Relaxed structures: R-3m Ba3P2O8(0001) on R-3m Bi2Te2Se(0001)

4 cells of Ba3P2O8(0001) on 7 of Bi2Te2Se(0001), with [2-1-10] along [41-50]; the film is strained by +2.2% and +2.2% in the plane and −1.2% along its normal. The learned potential PET-MAD placed the film on the substrate, for up to three pairs of terminations. DFT then relaxed up to 6 Å on each side of the interface, with the rest of the substrate held and the rest of the film rigid, and the same atoms of each slab alone.

The interface (36 Ba, 42 Bi, 96 O, 24 P, 21 Se and 42 Te atoms), relaxed in r2SCAN+rVV10:
261
Lattice="-2.1532 11.1881 0 -8.6126 -7.4588 0 0 0 64" pbc="T T F"
Te -6.451 -3.725 7.128
Te -8.604 0.005 7.128
Te -4.298 0.005 7.128
Te -10.757 3.734 7.128
Te -6.451 3.734 7.128
Te -2.145 3.734 7.128
Te -4.298 7.463 7.128
Bi -8.606 -2.481 8.883
Bi -4.3 -2.481 8.883
Bi -6.453 1.248 8.883
Bi -2.147 1.248 8.883
Bi -8.606 4.977 8.883
Bi -4.3 4.977 8.883
Bi -2.147 8.707 8.883
Se -8.608 -4.969 10.734
Se -6.455 -1.24 10.734
Se -2.148 -1.24 10.734
Se -8.608 2.49 10.734
Se -4.302 2.49 10.734
Se -6.455 6.219 10.734
Se -2.148 6.219 10.734
Bi -6.46 -3.729 12.57
Bi -8.613 0 12.57
Bi -4.306 0 12.57
Bi 0 0 12.57
Bi -6.46 3.729 12.57
Bi -2.153 3.729 12.57
Bi -4.306 7.459 12.57
Te -8.613 -2.486 14.329
Te -4.306 -2.486 14.329
Te -6.46 1.243 14.329
Te -2.153 1.243 14.329
Te -8.613 4.973 14.329
Te -4.306 4.973 14.329
Te -2.153 8.702 14.329
Te -8.613 -4.973 17.433
Te -6.46 -1.243 17.433
Te -2.153 -1.243 17.433
Te -8.613 2.486 17.433
Te -4.306 2.486 17.433
Te -6.46 6.216 17.433
Te -2.153 6.216 17.433
Bi -6.46 -3.729 19.192
Bi -8.613 0 19.192
Bi -4.306 0 19.192
Bi 0 0 19.192
Bi -6.46 3.729 19.192
Bi -2.153 3.729 19.192
Bi -4.306 7.459 19.192
Se -8.613 -2.486 21.039
Se -4.306 -2.486 21.039
Se -6.46 1.243 21.039
Se -2.153 1.243 21.039
Se -8.613 4.973 21.039
Se -4.306 4.973 21.039
Se -2.153 8.702 21.039
Bi -8.613 -4.973 22.885
Bi -6.46 -1.243 22.885
Bi -2.153 -1.243 22.885
Bi -8.613 2.486 22.885
Bi -4.306 2.486 22.885
Bi -6.46 6.216 22.885
Bi -2.153 6.216 22.885
Te -6.46 -3.729 24.644
Te -8.613 0 24.644
Te -4.306 0 24.644
Te 0 0 24.644
Te -6.46 3.729 24.644
Te -2.153 3.729 24.644
Te -4.306 7.459 24.644
Te -8.613 -2.486 27.748
Te -4.306 -2.486 27.748
Te -6.46 1.243 27.748
Te -2.153 1.243 27.748
Te -8.613 4.973 27.748
Te -4.306 4.973 27.748
Te -2.153 8.702 27.748
Bi -8.613 -4.973 29.507
Bi -6.46 -1.243 29.507
Bi -2.153 -1.243 29.507
Bi -8.613 2.486 29.507
Bi -4.306 2.486 29.507
Bi -6.46 6.216 29.507
Bi -2.153 6.216 29.507
Se -6.462 -3.741 31.346
Se -4.293 0.001 31.35
Se -2.179 3.706 31.349
Se -6.46 3.757 31.35
Se -8.617 0.016 31.35
Se -0.002 -0.002 31.371
Se -4.274 7.447 31.355
Bi -8.652 -2.523 33.131
Bi -4.255 -2.487 33.145
Bi -6.473 1.298 33.161
Bi -2.146 1.265 33.242
Bi -8.59 4.947 33.225
Bi -2.18 8.7 33.239
Bi -4.308 4.967 33.284
Te -6.471 -1.249 34.759
Te -8.574 -4.952 34.964
Te -2.184 -1.234 34.994
Te -8.604 2.458 34.993
Te -4.334 2.474 35.012
Te -2.122 6.182 34.986
Te -6.452 6.254 34.981
Ba -1.978 2.513 38.192
Ba -7.361 4.362 38.191
Ba -3.044 8.105 38.193
Ba -6.265 -1.226 38.253
O -7.829 -5.715 38.579
O -5.924 -4.062 38.585
O -8.31 -3.238 38.582
O -3.516 -1.976 38.59
O -1.613 -0.321 38.573
O -8.909 -0.111 38.578
O -3.996 0.501 38.584
O -7.004 1.544 38.583
O -9.389 2.363 38.59
O -4.607 3.619 38.575
O -2.693 5.261 38.59
O -5.073 6.099 38.571
P -7.355 -4.338 39.112
P -3.039 -0.597 39.113
P -8.432 1.262 39.113
P -4.129 4.994 39.109
Ba -9.5 -1.845 40.608
Ba -5.202 1.894 40.61
Ba -10.591 3.754 40.608
Ba -6.271 7.467 40.608
O -7.358 -4.338 40.656
O -6.278 -1.227 40.699
O -3.032 -0.593 40.657
O -8.428 1.252 40.657
O -1.974 2.508 40.665
O -7.354 4.367 40.665
O -4.143 4.993 40.653
O -3.05 8.097 40.665
P -6.275 -1.225 42.24
P -1.972 2.508 42.209
P -7.355 4.369 42.209
P -3.047 8.098 42.208
O -5.314 -2.335 42.737
O -7.717 -1.501 42.74
O -5.793 0.163 42.736
O -1.014 1.399 42.714
O -3.413 2.233 42.714
O -6.396 3.26 42.715
O -1.491 3.894 42.713
O -8.796 4.093 42.713
O -6.874 5.755 42.714
O -2.088 6.988 42.712
O -4.488 7.822 42.714
O -2.566 9.484 42.713
Ba -7.354 -4.332 43.251
Ba -3.048 -0.602 43.251
Ba -8.431 1.262 43.251
Ba -4.125 4.992 43.251
Ba -9.505 -1.846 44.952
Ba -5.199 1.883 44.952
Ba -10.582 3.748 44.952
Ba -6.275 7.477 44.952
O -9.144 -4.686 45.489
O -6.765 -2.602 45.488
O -4.837 -0.956 45.489
O -7.226 -0.11 45.489
O -10.22 0.908 45.489
O -2.458 1.127 45.488
O -7.841 2.992 45.488
O -2.92 3.619 45.489
O -5.914 4.638 45.489
O -8.302 5.484 45.489
O -3.535 6.722 45.488
O -3.996 9.213 45.489
P -6.276 -1.223 46.009
P -1.969 2.506 46.009
P -7.352 4.371 46.009
P -3.046 8.1 46.009
Ba -7.353 -4.33 47.543
O -9.506 -1.845 47.542
O -6.275 -1.223 47.545
Ba -3.046 -0.6 47.543
Ba -8.429 1.264 47.543
O -5.2 1.885 47.542
O -1.969 2.506 47.545
O -10.583 3.749 47.542
O -7.351 4.371 47.545
Ba -4.123 4.994 47.543
O -6.276 7.479 47.542
O -3.045 8.1 47.545
P -9.506 -1.845 49.078
P -5.2 1.885 49.078
P -10.583 3.749 49.078
P -6.276 7.479 49.078
O -7.941 -6.059 49.597
O -5.561 -3.977 49.598
O -8.555 -2.956 49.599
O -3.634 -2.33 49.597
O -9.017 -0.465 49.597
O -1.255 -0.248 49.598
O -4.249 0.773 49.599
O -6.638 1.617 49.598
O -9.632 2.638 49.599
O -4.711 3.264 49.597
O -2.332 5.347 49.598
O -5.325 6.367 49.599
Ba -6.278 -1.224 50.135
Ba -1.971 2.505 50.135
Ba -7.354 4.37 50.135
Ba -3.048 8.1 50.135
Ba -7.352 -4.333 51.837
Ba -3.046 -0.603 51.837
Ba -8.429 1.262 51.837
Ba -4.122 4.991 51.837
O -5.073 -2.596 52.374
O -8.067 -1.578 52.374
O -5.688 0.506 52.373
O -0.766 1.133 52.374
O -3.761 2.151 52.374
O -6.149 2.998 52.374
O -9.144 4.016 52.374
O -1.382 4.235 52.373
O -6.765 6.1 52.373
O -1.843 6.727 52.374
O -4.837 7.745 52.374
O -2.458 9.829 52.373
P -9.505 -1.845 52.882
P -5.199 1.885 52.882
P -10.582 3.75 52.882
P -6.276 7.479 52.882
O -7.349 -4.342 54.402
O -9.503 -1.846 54.425
O -3.043 -0.612 54.402
O -8.426 1.252 54.402
O -5.197 1.884 54.425
O -10.58 3.748 54.425
O -4.119 4.982 54.402
O -6.273 7.478 54.425
Ba -6.279 -1.217 54.475
Ba -1.973 2.512 54.475
Ba -7.356 4.377 54.475
Ba -3.049 8.106 54.475
P -7.353 -4.333 55.947
P -3.046 -0.604 55.947
P -8.429 1.261 55.947
P -4.123 4.991 55.947
O -6.409 -5.437 56.484
O -8.785 -4.594 56.474
O -6.868 -2.958 56.47
O -2.102 -1.708 56.484
O -4.479 -0.864 56.474
O -7.485 0.157 56.484
O -2.561 0.771 56.47
O -9.862 1 56.474
O -7.944 2.636 56.47
O -3.179 3.886 56.484
O -5.556 4.73 56.474
O -3.638 6.365 56.47
Ba -9.507 -1.847 56.895
Ba -5.2 1.883 56.895
Ba -10.583 3.747 56.895
Ba -6.277 7.477 56.895

The strained slab of R-3m Ba3P2O8(0001) alone (36 Ba, 96 O and 24 P atoms), relaxed in r2SCAN+rVV10:
156
Lattice="-2.1532 11.1881 0 -8.6126 -7.4588 0 0 0 32" pbc="T T F"
Ba -6.278 -1.226 6.657
Ba -1.971 2.504 6.657
Ba -7.354 4.368 6.657
Ba -3.048 8.098 6.657
O -7.832 -5.708 7.045
O -3.525 -1.979 7.045
O -8.908 -0.114 7.045
O -4.602 3.615 7.045
O -5.924 -4.06 7.051
O -8.305 -3.232 7.05
O -1.618 -0.33 7.051
O -3.999 0.497 7.05
O -7.001 1.534 7.051
O -9.382 2.362 7.05
O -2.695 5.264 7.051
O -5.076 6.091 7.05
P -7.354 -4.334 7.58
P -3.048 -0.605 7.58
P -8.431 1.26 7.58
P -4.125 4.989 7.58
O -7.356 -4.339 9.124
Ba -9.506 -1.844 9.068
O -6.279 -1.23 9.121
O -3.05 -0.61 9.124
O -8.433 1.255 9.124
Ba -5.2 1.885 9.068
O -1.972 2.499 9.121
Ba -10.582 3.75 9.068
O -7.355 4.364 9.121
O -4.127 4.985 9.124
Ba -6.276 7.479 9.068
O -3.049 8.093 9.121
P -6.277 -1.227 10.665
P -1.971 2.503 10.665
P -7.354 4.367 10.665
P -3.048 8.097 10.665
O -5.319 -2.336 11.171
O -7.717 -1.502 11.171
O -5.796 0.159 11.168
O -1.012 1.394 11.171
O -3.411 2.228 11.171
O -6.395 3.258 11.171
O -1.49 3.888 11.168
O -8.794 4.092 11.171
O -6.873 5.753 11.168
O -2.089 6.988 11.171
O -4.487 7.822 11.171
O -2.566 9.482 11.168
Ba -7.355 -4.334 11.703
Ba -3.049 -0.605 11.703
Ba -8.431 1.26 11.703
Ba -4.125 4.989 11.703
Ba -9.506 -1.849 13.405
Ba -5.199 1.88 13.405
Ba -10.582 3.745 13.405
Ba -6.276 7.475 13.405
O -9.144 -4.688 13.942
O -6.765 -2.604 13.941
O -4.838 -0.959 13.942
O -7.226 -0.113 13.942
O -10.221 0.906 13.942
O -2.459 1.125 13.941
O -7.842 2.99 13.941
O -2.92 3.616 13.942
O -5.914 4.635 13.942
O -8.303 5.481 13.942
O -3.535 6.719 13.941
O -3.997 9.211 13.942
P -6.276 -1.226 14.462
P -1.97 2.504 14.462
P -7.353 4.368 14.462
P -3.046 8.098 14.462
Ba -7.353 -4.332 15.996
O -9.507 -1.847 15.995
O -6.275 -1.226 15.998
Ba -3.047 -0.603 15.996
Ba -8.43 1.262 15.996
O -5.2 1.882 15.995
O -1.969 2.503 15.998
O -10.583 3.747 15.995
O -7.352 4.368 15.998
Ba -4.123 4.991 15.996
O -6.277 7.476 15.995
O -3.046 8.097 15.998
P -9.507 -1.847 17.531
P -5.2 1.882 17.531
P -10.583 3.747 17.531
P -6.277 7.476 17.531
O -7.941 -6.062 18.05
O -5.562 -3.979 18.051
O -8.556 -2.959 18.051
O -3.635 -2.333 18.05
O -9.018 -0.468 18.05
O -1.256 -0.25 18.051
O -4.249 0.77 18.051
O -6.638 1.615 18.051
O -9.632 2.635 18.051
O -4.711 3.261 18.05
O -2.332 5.344 18.051
O -5.326 6.365 18.051
Ba -6.278 -1.227 18.588
Ba -1.972 2.503 18.588
Ba -7.355 4.368 18.588
Ba -3.049 8.097 18.588
Ba -7.353 -4.335 20.29
Ba -3.046 -0.606 20.29
Ba -8.429 1.259 20.29
Ba -4.123 4.988 20.29
O -5.073 -2.599 20.827
O -8.068 -1.581 20.826
O -5.688 0.503 20.826
O -0.767 1.13 20.827
O -3.761 2.149 20.826
O -6.15 2.995 20.827
O -9.144 4.013 20.826
O -1.382 4.233 20.826
O -6.765 6.097 20.826
O -1.844 6.724 20.827
O -4.838 7.743 20.826
O -2.459 9.827 20.826
P -9.506 -1.847 21.335
P -5.199 1.882 21.335
P -10.582 3.747 21.335
P -6.276 7.476 21.335
O -7.35 -4.344 22.855
O -9.504 -1.848 22.878
Ba -6.279 -1.22 22.927
O -3.043 -0.615 22.855
O -8.426 1.25 22.855
O -5.197 1.881 22.878
Ba -1.973 2.509 22.927
O -10.58 3.746 22.878
Ba -7.356 4.374 22.927
O -4.12 4.979 22.855
O -6.274 7.475 22.878
Ba -3.05 8.103 22.927
P -7.353 -4.335 24.399
P -3.047 -0.606 24.399
P -8.43 1.259 24.399
P -4.123 4.988 24.399
O -6.409 -5.44 24.937
O -8.786 -4.596 24.927
O -6.868 -2.961 24.923
O -2.103 -1.711 24.937
O -4.479 -0.867 24.927
O -7.486 0.154 24.937
O -2.562 0.769 24.923
O -9.862 0.998 24.927
O -7.945 2.633 24.923
O -3.18 3.883 24.937
O -5.556 4.727 24.927
O -3.639 6.363 24.923
Ba -9.507 -1.849 25.348
Ba -5.201 1.88 25.348
Ba -10.584 3.745 25.348
Ba -6.277 7.474 25.348
